Relaxed structures from a DFT study of O at the asymmetric 52.2° grain boundary (3 -4 0)/(2 -11 10) (Σ75) in CsCl-type RuAl

They can include metastable forms and reference structures, such as a clean host or a free molecule. Learned potentials proposed many of the starting structures, and made any amorphous part.

A form of the boundary (Al159O12Ru159), relaxed in r2SCAN:
330
Lattice="8.9491 0 0.0037 -2.983 14.9152 0.0072 4.2592 -4.5499 33.2627" pbc="T T T"
Ru 1.495 7.455 0.013
Al 2.979 5.388 0.345
Al 5.96 5.393 0.349
Al 0.005 5.388 0.352
Ru 1.492 3.296 0.591
Ru 4.474 3.301 0.584
Ru 7.449 3.304 0.59
Al 0.007 1.191 0.83
Al 2.971 1.187 0.842
Al 5.962 1.186 0.814
Ru -1.496 14.019 1.239
Ru 1.499 14.025 1.229
Ru 4.479 14.026 1.228
Al 0.008 11.915 1.474
Al 2.995 11.918 1.485
Al 5.958 11.907 1.471
Ru -1.491 9.816 1.761
Ru 1.496 9.826 1.766
Ru 4.474 9.819 1.771
Al 0.006 7.758 2.132
Al 2.987 7.762 2.133
Al 5.952 7.76 2.117
Ru 1.497 5.663 2.484
Ru 4.463 5.696 2.465
Ru 7.451 5.693 2.457
Al -0.026 3.593 2.627
Al 2.998 3.583 2.618
Al 5.963 3.614 2.653
Ru 1.473 1.49 2.932
Ru 4.482 1.482 2.892
Ru 7.451 1.488 2.879
Al 0.002 14.352 3.348
Al 3.007 14.32 3.354
Al 5.951 14.336 3.358
Ru -1.487 12.216 3.556
Ru 1.496 12.23 3.564
Ru 4.496 12.201 3.592
Al -0.005 10.127 3.801
Al 2.993 10.137 3.818
Al 5.969 10.125 3.812
Ru 1.498 8.098 4.253
Ru 4.487 8.098 4.332
Ru 7.418 8.05 4.263
Al 0.035 6.04 4.599
Al 5.931 6.011 4.61
Ru 1.497 3.854 4.745
Al 2.956 6.048 4.654
Al 3.013 1.786 4.85
Al 5.986 1.806 4.803
Ru 4.398 3.934 4.756
Ru 7.51 3.953 4.787
Al 8.85 1.8 4.876
Ru 1.448 -0.194 5.536
Al 2.996 12.565 5.525
Al 6.013 12.6 5.542
Al -0.015 12.693 5.497
Ru 4.531 -0.263 5.579
Ru 7.48 -0.307 5.586
Al -0.083 8.408 6.284
Al 3.139 8.479 6.424
Al 5.947 8.334 6.638
Al 5.88 4.225 6.736
Ru 4.526 2.011 6.833
Ru 7.427 6.174 6.775
O 0.064 11.506 6.801
Ru 1.416 1.902 6.876
Ru 7.293 2.172 6.897
Ru 2.825 4.058 6.888
Ru 0.207 4.252 6.889
Ru 4.41 6.222 6.914
Ru 1.453 6.462 7.021
O 2.908 11.455 6.958
O 6.096 11.528 7.02
O 7.486 9.268 7.079
O 1.489 8.699 7.223
O 4.541 9.366 7.323
Al -1.285 10.899 7.771
Al 4.479 11.11 7.836
Al 1.405 11.852 7.937
Al 6.479 -0.866 8.078
Ru 5.912 13.517 8.098
Ru 4.123 -0.297 8.22
Ru 8.247 0.926 8.642
Al 1.753 0.227 8.679
Al 5.693 1.729 8.933
Ru 3.105 2.416 8.901
Ru 7.144 3.895 8.951
Ru 6.113 6.627 9.037
Al 0.646 3.064 9.064
Al 4.617 4.487 9.142
Ru 2.152 5.146 9.113
Al 8.64 5.937 9.157
Ru 1.229 7.983 9.262
Al 3.656 7.201 9.41
Al 7.64 8.68 9.66
Ru 5.102 9.306 9.655
Al 2.592 10.097 9.978
Ru 0.108 10.83 9.964
Ru 4.115 12.182 10.042
Al 6.521 11.454 10.168
Al 1.67 12.927 10.333
Ru -0.806 13.413 10.319
Al 8.661 -0.736 10.597
Ru 6.186 -0.007 10.563
Al 3.662 0.661 10.732
Ru 1.16 1.396 10.853
Al 7.623 2.133 10.922
Ru 5.121 2.836 11.018
Al 2.627 3.516 11.162
Ru 9.099 4.246 11.168
Al 6.601 4.953 11.237
Ru 4.107 5.609 11.332
Al 1.641 6.319 11.431
Ru 8.13 6.993 11.464
Al 5.638 7.66 11.569
Ru 3.135 8.361 11.704
Al 0.653 9.061 11.783
Ru 7.082 9.737 11.939
Al 4.608 10.451 11.982
Ru 2.14 11.176 12.172
Al -0.357 11.842 12.316
Ru 6.106 12.524 12.415
Al 6.616 -1.674 12.464
Ru 4.137 -0.975 12.591
Al 1.659 -0.321 12.659
Ru 8.114 0.422 12.795
Al 5.632 1.114 12.86
Ru 3.135 1.799 12.988
Al 9.59 2.535 13.082
Ru 7.108 3.228 13.164
Al 4.614 3.92 13.272
Ru 2.131 4.621 13.366
Al 8.592 5.32 13.439
Ru 6.11 6.005 13.514
Al 3.625 6.696 13.631
Ru 1.142 7.392 13.717
Al 7.61 8.06 13.804
Ru 5.116 8.767 13.908
Al 2.645 9.454 14.009
Ru 0.153 10.14 14.122
Al 6.62 10.831 14.248
Ru 4.13 11.548 14.332
Al 1.636 12.244 14.46
Ru 2.129 -1.969 14.568
Al 8.592 -1.266 14.673
Ru 6.107 -0.571 14.76
Al 3.624 0.122 14.867
Ru 10.088 0.822 14.956
Al 7.602 1.527 15.053
Ru 5.118 2.212 15.156
Al 2.629 2.917 15.247
Ru 9.094 3.614 15.353
Al 6.605 4.309 15.435
Ru 4.125 4.999 15.543
Al 1.638 5.7 15.63
Ru 8.103 6.387 15.729
Al 5.616 7.081 15.814
Ru 3.135 7.777 15.923
Al 0.651 8.463 16.019
Ru 7.114 9.151 16.12
Al 4.632 9.858 16.209
Ru 2.145 10.548 16.318
Al -0.343 11.243 16.415
Ru 6.117 11.952 16.529
Al 6.611 -2.266 16.632
Ru 4.122 -1.567 16.735
Al 10.582 -0.859 16.848
Ru 8.094 -0.164 16.945
Al 5.607 0.526 17.055
Ru 3.125 1.233 17.144
Al 9.588 1.921 17.244
Ru 7.104 2.607 17.34
Al 4.623 3.304 17.449
Ru 2.136 3.998 17.534
Al 8.601 4.684 17.633
Ru 6.114 5.386 17.721
Al 3.634 6.075 17.828
Ru 1.146 6.77 17.91
Al 7.61 7.467 18.017
Ru 5.121 8.172 18.107
Al 2.637 8.857 18.211
Ru 0.151 9.562 18.308
Al 6.615 10.262 18.397
Ru 4.132 10.955 18.503
Al 1.647 11.65 18.591
Ru 8.11 12.353 18.696
Al 8.603 -1.859 18.803
Ru 6.109 -1.164 18.932
Al 3.619 -0.446 19.015
Ru 10.086 0.244 19.141
Al 7.594 0.931 19.254
Ru 5.123 1.617 19.356
Al 2.629 2.325 19.46
Ru 9.097 2.992 19.547
Al 6.614 3.688 19.632
Ru 4.129 4.379 19.75
Al 1.647 5.064 19.825
Ru 8.108 5.763 19.898
Al 5.625 6.464 19.991
Ru 3.131 7.156 20.099
Al 0.649 7.849 20.181
Ru 7.104 8.585 20.276
Al 4.607 9.271 20.404
Ru 2.125 9.962 20.468
Al 8.58 10.706 20.605
Ru 6.102 11.359 20.673
Ru 4.134 -2.14 20.849
Al 3.623 12.059 20.799
Al 10.597 -1.458 20.947
Ru 8.099 -0.792 21.092
Al 5.632 -0.067 21.281
Ru 3.157 0.647 21.325
Al 9.586 1.324 21.48
Ru 7.104 2.023 21.56
Al 4.601 2.724 21.695
Ru 2.109 3.391 21.8
Al 8.598 4.065 21.833
Ru 6.132 4.776 21.931
Al 3.638 5.431 22.026
Ru 1.14 6.138 22.096
Al 7.612 6.868 22.101
Ru 5.118 7.548 22.246
Al 2.616 8.251 22.342
Ru 9.079 8.988 22.41
Al 6.577 9.723 22.532
Ru 4.053 10.391 22.7
Al 1.578 11.12 22.667
Ru 11.045 -3.029 22.944
Al 8.569 -2.543 22.931
Al 3.718 -1.07 23.096
Ru 6.124 -1.798 23.222
Ru 10.132 -0.446 23.3
Al 7.647 0.287 23.285
Ru 5.137 1.078 23.609
Al 2.599 1.704 23.603
Al 6.584 3.183 23.854
Ru 9.011 2.401 24.002
Al 1.599 4.447 24.106
Al 5.622 5.898 24.121
Ru 4.126 3.757 24.226
Ru 8.087 5.238 24.15
Al 9.593 7.32 24.2
Ru 3.095 6.489 24.312
Al 4.547 8.656 24.33
Ru 7.134 7.968 24.362
Ru 1.992 9.459 24.622
Al 8.487 10.157 24.584
Ru 6.116 10.681 25.043
Ru 4.327 -3.133 25.166
Al 3.76 11.25 25.186
Al 8.834 -1.468 25.327
Al 5.76 -0.726 25.428
Al 11.524 -0.514 25.493
O 5.698 1.018 25.941
O 8.75 1.686 26.041
O 4.143 -1.144 26.244
O 2.753 1.116 26.184
Ru 8.786 3.922 26.242
O 7.332 -1.071 26.305
Ru 5.829 4.162 26.35
Ru 10.032 6.132 26.374
Ru 7.414 6.326 26.375
Ru 2.947 8.212 26.366
Ru 5.713 8.373 26.43
Ru 8.823 8.482 26.387
O 10.175 -1.122 26.463
Ru 2.812 4.21 26.489
Al 4.359 6.159 26.528
Al 4.292 2.051 26.625
Al 7.1 1.906 26.84
Al 10.322 1.976 26.98
Al 4.226 -2.216 27.721
Al 7.243 -2.181 27.739
Ru 5.708 10.647 27.685
Ru 8.791 10.578 27.728
Ru 2.759 10.692 27.678
Al 10.254 -2.309 27.766
Al 1.389 8.584 28.388
Al 7.226 8.598 28.414
Ru 2.729 6.432 28.477
Ru 5.842 6.45 28.508
Ru 8.742 6.53 28.519
Al 4.253 8.578 28.46
Al 7.284 4.337 28.61
Al 10.204 4.344 28.665
Al 4.308 4.373 28.654
Ru 5.753 2.286 28.931
Ru 2.821 2.334 29
Ru 8.741 2.287 29.01
Al 7.246 0.247 29.445
Al 4.27 0.26 29.451
Al 10.244 0.257 29.462
Ru 5.743 -1.817 29.672
Ru 8.743 -1.846 29.699
Ru 11.726 -1.831 29.708
Al 4.288 -3.952 29.906
Al 10.238 -3.968 29.915
Al 7.232 -3.936 29.91
Ru 8.766 8.894 30.331
Ru 2.788 8.896 30.385
Ru 5.758 8.902 30.372
Al 4.276 6.77 30.611
Al 7.241 6.801 30.645
Al 10.265 6.791 30.637
Ru 2.788 4.691 30.806
Ru 5.776 4.689 30.799
Ru 8.743 4.721 30.78
Al 4.287 2.624 31.147
Al 7.252 2.622 31.131
Al 10.233 2.626 31.131
Ru 5.765 0.565 31.493
Ru 8.743 0.558 31.497
Ru 11.73 0.568 31.503
Al 4.281 -1.522 31.792
Al 7.244 -1.534 31.779
Al 10.231 -1.531 31.789
Ru 5.76 -3.641 32.035
Ru 8.74 -3.641 32.034
Ru 11.735 -3.635 32.024
Al 4.277 9.198 32.45
Al 7.268 9.197 32.422
Al 10.232 9.194 32.434
Ru 2.79 7.08 32.674
Ru 5.765 7.083 32.68
Ru 8.747 7.089 32.673
Al 4.279 4.991 32.914
Al 7.26 4.996 32.918
Al 10.234 4.996 32.912
Ru 2.768 2.908 33.263
Ru 8.744 2.929 33.251

A form of the boundary (Al157O12Ru157), relaxed in r2SCAN:
326
Lattice="8.9491 0 0.0057 -2.983 14.9152 0.0002 4.5611 -4.2759 32.9133" pbc="T T T"
Ru -1.492 7.458 0
Ru 1.5 7.466 0.004
Al -0.009 5.392 0.293
Al 2.962 5.381 0.292
Al 5.958 5.386 0.295
Ru 1.462 3.294 0.568
Ru 4.454 3.298 0.56
Ru 7.445 3.301 0.561
Al -0.036 1.19 0.818
Al 2.987 1.192 0.845
Al 5.966 1.188 0.835
Ru -1.479 14.027 1.243
Ru 1.505 14.022 1.223
Ru 4.494 14.021 1.219
Al 0.008 11.909 1.484
Al 3.039 11.908 1.483
Al 5.981 11.907 1.499
Ru -1.484 9.819 1.821
Ru 1.498 9.824 1.81
Ru 4.485 9.814 1.822
Al -0.008 7.776 2.174
Al 2.968 7.776 2.172
Al 5.955 7.772 2.16
Ru 1.47 5.701 2.408
Ru 4.451 5.681 2.415
Ru 7.434 5.705 2.405
Al -0.03 3.614 2.618
Al 2.926 3.596 2.588
Al 5.959 3.595 2.578
Ru 1.426 1.481 2.871
Ru 4.504 1.504 2.918
Ru 7.459 1.501 2.934
Al 3.068 14.328 3.302
Al 0.019 14.35 3.336
Al 5.993 14.324 3.386
Ru 1.562 12.22 3.522
Ru -1.454 12.209 3.582
Ru 4.542 12.195 3.614
Al 0.004 10.13 3.878
Al 2.988 10.121 3.876
Al 5.978 10.111 3.892
Ru 4.435 8.093 4.348
Ru 1.455 8.134 4.421
Ru 7.424 8.096 4.387
Al -0.032 6.016 4.503
Al 2.942 6.021 4.531
Al 5.898 6.039 4.528
Al 2.866 1.811 4.699
Ru 1.451 3.943 4.746
Ru 4.405 3.908 4.657
Ru 7.333 3.953 4.707
Al 8.865 1.797 4.943
Al 6.084 1.778 4.97
Ru 4.66 -0.27 5.432
Al 0.145 12.615 5.411
Al 3.046 12.55 5.534
Ru 7.575 -0.32 5.582
Al 6.112 12.592 5.59
Ru 1.608 -0.28 5.693
Al -0.1 8.222 6.46
Al 2.946 8.211 6.458
Al 5.874 8.327 6.463
Ru 4.188 1.818 6.664
Al 8.754 4.067 6.702
Ru 7.327 6.178 6.741
Ru 1.498 2.15 6.81
Ru 5.82 3.752 6.793
Ru 3.066 4.104 6.824
Ru 1.408 6.171 6.778
Ru 4.472 6.228 6.852
O 3.016 11.397 6.88
O 0.195 11.656 6.911
O 5.486 9.788 7.361
Al 1.454 10.645 7.605
Al 4.682 11.318 7.669
Al 6.545 -0.624 7.883
Al -0.663 12.893 7.855
Ru 5.919 13.475 7.887
O 2.595 9.243 7.953
O 0.048 9.299 7.966
Ru 4.086 -0.144 8.162
Ru 8.255 1.396 8.16
Al 1.646 0.42 8.498
Al 5.769 1.878 8.648
Ru 3.256 2.579 8.841
Ru 7.262 3.983 8.845
Ru -0.126 5.941 8.844
Al 0.856 3.303 8.953
Al 4.842 4.67 9.04
Ru 2.426 5.325 8.989
Ru 6.384 6.778 9.016
Ru 1.43 7.867 9.142
O 1.725 11.303 9.243
Al 3.938 7.333 9.289
Al 7.912 8.852 9.401
Ru 5.441 9.443 9.519
Al 2.99 10.073 9.723
Al 6.659 11.675 9.849
Ru 4.258 12.311 9.989
Al 1.637 12.952 10.019
Ru 2.194 -1.268 10.197
Al 8.665 -0.459 10.276
Ru 6.194 0.075 10.302
Al 3.76 0.791 10.608
Ru 1.275 1.568 10.679
Al 7.74 2.204 10.701
Ru 5.277 2.949 10.837
Ru 9.239 4.406 11.027
Al 2.785 3.678 11.052
Al 6.779 5.09 11.121
Ru 4.327 5.741 11.225
Ru 8.347 7.118 11.205
Al 1.852 6.426 11.309
Al 5.847 7.804 11.474
Ru 3.326 8.497 11.522
Al 0.852 9.164 11.66
Ru 7.322 9.904 11.659
Al 4.822 10.576 11.827
Ru 2.345 11.287 12.02
Al -0.228 11.977 12.109
Ru 6.238 12.69 12.149
Al 6.744 -1.506 12.293
Ru 4.254 -0.913 12.367
Al 1.773 -0.154 12.527
Ru 8.229 0.553 12.583
Al 5.763 1.214 12.665
Ru 3.284 1.931 12.831
Al 9.743 2.635 12.934
Ru 7.275 3.35 12.974
Al 4.788 4.037 13.118
Ru 2.289 4.742 13.224
Al 8.752 5.462 13.281
Ru 6.295 6.147 13.377
Al 3.801 6.831 13.49
Ru 1.31 7.514 13.55
Al 7.785 8.218 13.61
Ru 5.294 8.906 13.751
Al 2.801 9.575 13.862
Ru 0.312 10.289 13.936
Al 6.768 10.987 14.009
Ru 4.262 11.675 14.143
Al 1.778 12.378 14.296
Ru 2.264 -1.844 14.382
Al 8.73 -1.146 14.453
Ru 6.248 -0.44 14.589
Al 3.767 0.229 14.678
Ru 10.227 0.938 14.805
Al 7.752 1.655 14.863
Ru 5.27 2.322 14.975
Al 2.785 3.025 15.094
Ru 9.247 3.741 15.185
Al 6.763 4.426 15.261
Ru 4.283 5.124 15.373
Al 1.797 5.83 15.474
Ru 8.261 6.529 15.554
Al 5.774 7.222 15.658
Ru 3.294 7.911 15.757
Al 0.811 8.602 15.837
Ru 7.272 9.309 15.927
Al 4.785 9.995 16.03
Ru 2.301 10.69 16.165
Al -0.184 11.386 16.235
Ru 6.267 12.077 16.326
Al 6.766 -2.136 16.461
Ru 4.281 -1.433 16.59
Al 10.732 -0.742 16.682
Ru 8.247 -0.046 16.752
Al 5.763 0.649 16.887
Ru 3.276 1.335 16.99
Al 9.737 2.042 17.08
Ru 7.254 2.733 17.159
Al 4.774 3.422 17.259
Ru 2.287 4.115 17.363
Al 8.751 4.814 17.442
Ru 6.265 5.52 17.544
Al 3.785 6.218 17.655
Ru 1.301 6.903 17.731
Al 7.764 7.619 17.823
Ru 5.278 8.323 17.941
Al 2.796 8.989 18.053
Ru 0.321 9.706 18.112
Al 6.781 10.415 18.238
Ru 4.3 11.084 18.328
Al 1.818 11.79 18.464
Ru 8.285 12.488 18.535
Al 8.77 -1.734 18.621
Ru 6.286 -1.031 18.774
Al 3.78 -0.343 18.908
Ru 10.237 0.355 18.98
Al 7.747 1.069 19.054
Ru 5.254 1.738 19.166
Al 2.763 2.426 19.307
Ru 9.239 3.13 19.367
Al 6.747 3.813 19.426
Ru 4.254 4.498 19.54
Al 1.797 5.182 19.636
Ru 8.259 5.902 19.693
Al 5.76 6.608 19.799
Ru 3.273 7.294 19.943
Al 0.805 8.009 19.983
Ru 7.264 8.713 20.085
Al 4.786 9.43 20.251
Ru 2.319 10.091 20.334
Al 8.776 10.798 20.39
Ru 6.295 11.558 20.549
Al 3.804 12.15 20.624
Ru 4.31 -2.045 20.768
Al 10.776 -1.332 20.808
Ru 8.204 -0.643 20.896
Al 5.726 0.068 21.09
Ru 3.226 0.74 21.258
Al 9.696 1.48 21.256
Ru 7.222 2.147 21.395
Al 4.701 2.84 21.443
Al 8.696 4.218 21.607
Ru 2.201 3.526 21.711
Ru 6.221 4.903 21.692
Al 3.77 5.554 21.796
Ru 1.309 6.238 21.89
Al 7.764 6.966 21.864
Ru 5.272 7.695 22.08
Al 2.809 8.44 22.215
Ru 9.274 9.076 22.238
Al 6.788 9.853 22.308
Ru 4.354 10.569 22.614
Al 1.883 11.103 22.64
Ru 8.354 11.912 22.72
Al 8.911 -2.308 22.898
Ru 6.29 -1.667 22.928
Al 3.889 -1.031 23.068
Al 7.558 0.571 23.194
Ru 5.107 1.201 23.397
Al 2.637 1.792 23.516
Al 6.61 3.311 23.628
O 8.823 -0.659 23.673
Ru 9.118 2.777 23.775
Ru 4.165 3.867 23.901
Ru 8.123 5.319 23.927
Al 5.706 5.974 23.876
Al 9.692 7.341 23.963
Ru 10.674 4.703 24.073
Ru 3.286 6.661 24.072
Ru 7.292 8.065 24.075
Al 4.779 8.766 24.269
Al 8.902 10.224 24.419
Ru 2.293 9.248 24.757
Ru 6.463 10.788 24.755
Ru 4.629 -2.831 25.029
O 10.501 1.345 24.95
O 7.953 1.402 24.964
Al 4.003 11.268 25.034
Al 11.211 -2.249 25.062
Al 5.866 -0.674 25.247
Al 9.095 -0.001 25.312
O 5.063 0.856 25.556
O 10.354 -1.012 26.006
O 7.532 -0.753 26.037
Ru 6.076 4.416 26.065
Ru 9.14 4.473 26.139
Ru 7.482 6.54 26.093
Ru 4.728 6.892 26.124
Ru 9.05 8.494 26.107
Ru 3.221 4.466 26.176
Al 1.795 6.577 26.215
Ru 6.361 8.826 26.253
Al 4.674 2.317 26.454
Al 7.603 2.433 26.459
Al 10.648 2.422 26.456
Ru 8.94 10.924 27.224
Al 4.437 -1.948 27.327
Ru 2.973 10.965 27.335
Al 7.503 -1.906 27.383
Al 10.403 -1.971 27.505
Ru 5.888 10.914 27.485
Al 4.464 8.866 27.946
Al 1.683 8.847 27.974
Ru 3.215 6.691 28.21
Ru 9.097 6.702 28.171
Al 7.682 8.833 28.218
Ru 6.143 6.736 28.26
Al 4.65 4.605 28.389
Al 7.606 4.623 28.386
Al 10.58 4.628 28.414
Ru 3.124 2.548 28.53
Ru 9.093 2.51 28.496
Ru 6.113 2.551 28.569
Al 4.571 0.533 29.025
Al 7.56 0.523 29.04
Al 10.544 0.514 29.039
Ru 6.006 -1.551 29.303
Ru 12.002 -1.565 29.335
Ru 8.986 -1.576 29.395
Al 4.555 -3.679 29.531
Al 7.48 -3.684 29.615
Al 10.529 -3.706 29.58
Ru 3.089 9.143 29.982
Ru 6.044 9.14 29.998
Ru 9.122 9.163 30.045
Al 4.589 7.049 30.339
Al 7.622 7.048 30.328
Al 10.579 7.03 30.299
Ru 3.114 4.94 30.511
Ru 9.078 4.943 30.509
Ru 6.097 4.963 30.502
Al 7.58 2.868 30.744
Al 10.556 2.868 30.742
Al 4.594 2.872 30.757
Ru 6.063 0.83 31.095
Ru 9.05 0.82 31.107
Ru 12.033 0.825 31.096
Al 4.567 -1.263 31.418
Al 7.509 -1.264 31.434
Al 10.54 -1.265 31.433
Ru 6.054 -3.377 31.697
Ru 9.043 -3.378 31.694
Ru 12.027 -3.383 31.674
Al 4.582 9.456 32.081
Al 7.561 9.452 32.071
Al 10.584 9.454 32.099
Ru 9.086 7.35 32.349
Ru 3.103 7.343 32.356
Ru 6.094 7.346 32.357
Al 4.59 5.258 32.622
Al 7.586 5.263 32.625
Al 10.557 5.252 32.624
Ru 9.048 3.178 32.913
